Relaxed structures from a DFT study of gaseous C5Me5H; name: pentamethylcyclopentadiene

They can include metastable forms and fragments. An ion may have rearranged or come apart. Learned potentials proposed many of the starting structures.

The neutral form of the molecule with SMILES CC1=C(C)C(C)C(C)=C1C (10 C and 16 H atoms, singlet), relaxed in ωB97X-D3(BJ):
26
pbc="F F F"
C -2.019 1.774 -0.092
C -0.947 0.734 0.059
C -1.085 -0.607 0.163
C -2.336 -1.431 0.152
C 0.287 -1.234 0.301
C 0.588 -2.285 -0.775
C 1.225 -0.046 0.262
C 2.712 -0.206 0.366
C 0.498 1.085 0.121
C 0.983 2.503 0.037
H -3.024 1.33 -0.113
H -1.987 2.501 0.737
H -1.885 2.349 -1.024
H -3.24 -0.806 0.134
H -2.373 -2.095 -0.73
H -2.394 -2.081 1.042
H 0.361 -1.715 1.297
H 0.52 -1.832 -1.777
H -0.126 -3.123 -0.727
H 1.599 -2.704 -0.654
H 2.99 -0.774 1.27
H 3.227 0.765 0.408
H 3.118 -0.761 -0.497
H 2.077 2.568 0.107
H 0.677 2.971 -0.914
H 0.555 3.118 0.847

The cation of the molecule with SMILES CC1=C(C)C(C)C(C)=C1C (10 C and 16 H atoms, charge +1, doublet), relaxed in ωB97X-D3(BJ):
26
pbc="F F F"
C -2.014 1.785 -0.102
C -0.925 0.778 0.062
C -1.067 -0.614 0.181
C -2.319 -1.402 0.137
C 0.289 -1.25 0.332
C 0.596 -2.34 -0.707
C 1.212 -0.062 0.276
C 2.685 -0.191 0.346
C 0.46 1.113 0.12
C 0.977 2.51 0.025
H -3.011 1.328 -0.117
H -1.978 2.523 0.716
H -1.875 2.343 -1.042
H -3.211 -0.796 0.341
H -2.431 -1.837 -0.874
H -2.276 -2.249 0.838
H 0.355 -1.697 1.344
H 0.543 -1.935 -1.729
H -0.121 -3.169 -0.621
H 1.602 -2.755 -0.546
H 2.977 -0.956 1.083
H 3.185 0.757 0.581
H 3.061 -0.54 -0.633
H 2.071 2.559 0.088
H 0.664 2.966 -0.928
H 0.551 3.13 0.831

The neutral form of the molecule with SMILES CC1=C(C)C(C)=C(C)[CH]1 (9 C and 13 H atoms, doublet), relaxed in ωB97X-D3(BJ):
22
pbc="F F F"
C 2.59 1.199 -0.182
C 1.151 0.8 -0.164
C 0.668 -0.541 0.22
C 1.58 -1.655 0.638
C -0.696 -0.538 0.117
C -1.668 -1.645 0.395
C -1.108 0.805 -0.337
C -2.525 1.212 -0.574
C 0.043 1.59 -0.496
H 2.716 2.243 -0.505
H 3.043 1.089 0.818
H 3.171 0.553 -0.863
H 2.173 -1.378 1.527
H 1.021 -2.569 0.883
H 2.3 -1.907 -0.16
H -2.387 -1.362 1.183
H -2.26 -1.896 -0.502
H -1.158 -2.561 0.724
H -2.595 2.256 -0.912
H -3 0.569 -1.335
H -3.126 1.105 0.346
H 0.07 2.632 -0.821

The cation of the molecule with SMILES CC1=C(C)C(C)=C(C)[CH]1 (9 C and 13 H atoms, charge +1, triplet), relaxed in ωB97X-D3(BJ):
22
pbc="F F F"
C 2.591 1.253 -0.136
C 1.174 0.805 -0.122
C 0.711 -0.519 0.178
C 1.541 -1.699 0.519
C -0.729 -0.518 0.076
C -1.603 -1.69 0.325
C -1.144 0.807 -0.283
C -2.546 1.257 -0.49
C 0.029 1.6 -0.401
H 2.68 2.31 -0.417
H 3.046 1.113 0.86
H 3.18 0.646 -0.844
H 2.599 -1.44 0.657
H 1.168 -2.185 1.436
H 1.47 -2.453 -0.285
H -2.649 -1.494 0.062
H -1.248 -2.568 -0.24
H -1.56 -1.969 1.394
H -2.594 2.318 -0.766
H -3.028 0.662 -1.284
H -3.138 1.104 0.428
H 0.048 2.659 -0.667

The anion of the molecule with SMILES CC1=C(C)C(C)=C(C)[CH]1 (9 C and 13 H atoms, charge -1, singlet), relaxed in ωB97X-D3(BJ):
22
pbc="F F F"
C 2.612 1.201 -0.182
C 1.167 0.773 -0.155
C 0.696 -0.513 0.214
C 1.583 -1.655 0.64
C -0.723 -0.509 0.107
C -1.671 -1.646 0.394
C -1.126 0.779 -0.329
C -2.548 1.214 -0.575
C 0.041 1.566 -0.489
H 2.703 2.251 -0.51
H 3.101 1.129 0.811
H 3.229 0.591 -0.873
H 2.173 -1.42 1.549
H 1 -2.564 0.867
H 2.319 -1.936 -0.141
H -2.394 -1.404 1.199
H -2.277 -1.928 -0.49
H -1.134 -2.556 0.713
H -2.584 2.265 -0.91
H -3.055 0.609 -1.355
H -3.183 1.142 0.332
H 0.069 2.613 -0.817

The neutral form of the molecule with SMILES [CH2]C1=C(C)C(C)C(C)=C1C (10 C and 15 H atoms, doublet), relaxed in ωB97X-D3(BJ):
25
pbc="F F F"
C 1.37 -2.342 -0.244
C 0.714 -1.126 -0.216
C 1.288 0.158 -0.106
C 2.734 0.498 0.027
C 0.193 1.196 -0.102
C 0.207 2.094 1.144
C -1.071 0.365 -0.239
C -2.421 1.014 -0.288
C -0.766 -0.948 -0.301
C -1.695 -2.117 -0.438
H 0.821 -3.282 -0.338
H 2.459 -2.401 -0.173
H 3.38 -0.342 -0.267
H 2.998 1.368 -0.599
H 2.993 0.766 1.068
H 0.299 1.845 -0.996
H 1.156 2.646 1.224
H -0.608 2.835 1.112
H 0.084 1.486 2.054
H -2.456 1.79 -1.072
H -2.659 1.513 0.667
H -3.222 0.29 -0.494
H -1.46 -2.699 -1.346
H -2.747 -1.805 -0.497
H -1.59 -2.802 0.419

The cation of the molecule with SMILES [CH2]C1=C(C)C(C)C(C)=C1C (10 C and 15 H atoms, charge +1, singlet), relaxed in ωB97X-D3(BJ):
25
pbc="F F F"
C 1.404 -2.299 -0.367
C 0.672 -1.156 -0.257
C 1.27 0.139 -0.123
C 2.691 0.471 0.038
C 0.184 1.151 -0.113
C 0.282 2.202 1.005
C -1.092 0.322 -0.165
C -2.431 0.986 -0.137
C -0.802 -0.993 -0.257
C -1.722 -2.169 -0.366
H 2.497 -2.289 -0.368
H 0.916 -3.274 -0.465
H 3.378 -0.337 -0.242
H 2.942 1.401 -0.495
H 2.838 0.693 1.114
H 0.313 1.681 -1.085
H 1.226 2.764 0.953
H -0.54 2.923 0.903
H 0.2 1.724 1.993
H -2.492 1.773 -0.906
H -2.607 1.468 0.838
H -3.245 0.271 -0.312
H -1.547 -2.72 -1.305
H -2.775 -1.862 -0.349
H -1.563 -2.872 0.468

The anion of the molecule with SMILES [CH2]C1=C(C)C(C)C(C)=C1C (10 C and 15 H atoms, charge -1, singlet), relaxed in ωB97X-D3(BJ):
25
pbc="F F F"
C 1.477 -2.249 -0.6
C 0.798 -1.068 -0.267
C 1.226 0.073 0.419
C 2.642 0.31 0.836
C 0.178 1.154 0.339
C -0.23 1.768 1.689
C -0.978 0.459 -0.361
C -2.297 1.147 -0.582
C -0.617 -0.799 -0.692
C -1.445 -1.835 -1.396
H 2.516 -2.407 -0.291
H 0.973 -3.078 -1.106
H 3.347 0.426 -0.025
H 2.747 1.22 1.458
H 3.044 -0.534 1.433
H 0.503 2 -0.32
H 0.649 2.187 2.206
H -0.971 2.584 1.578
H -0.66 0.985 2.337
H -2.164 2.113 -1.102
H -2.805 1.372 0.375
H -2.986 0.536 -1.186
H -0.946 -2.156 -2.326
H -2.453 -1.47 -1.649
H -1.549 -2.737 -0.768
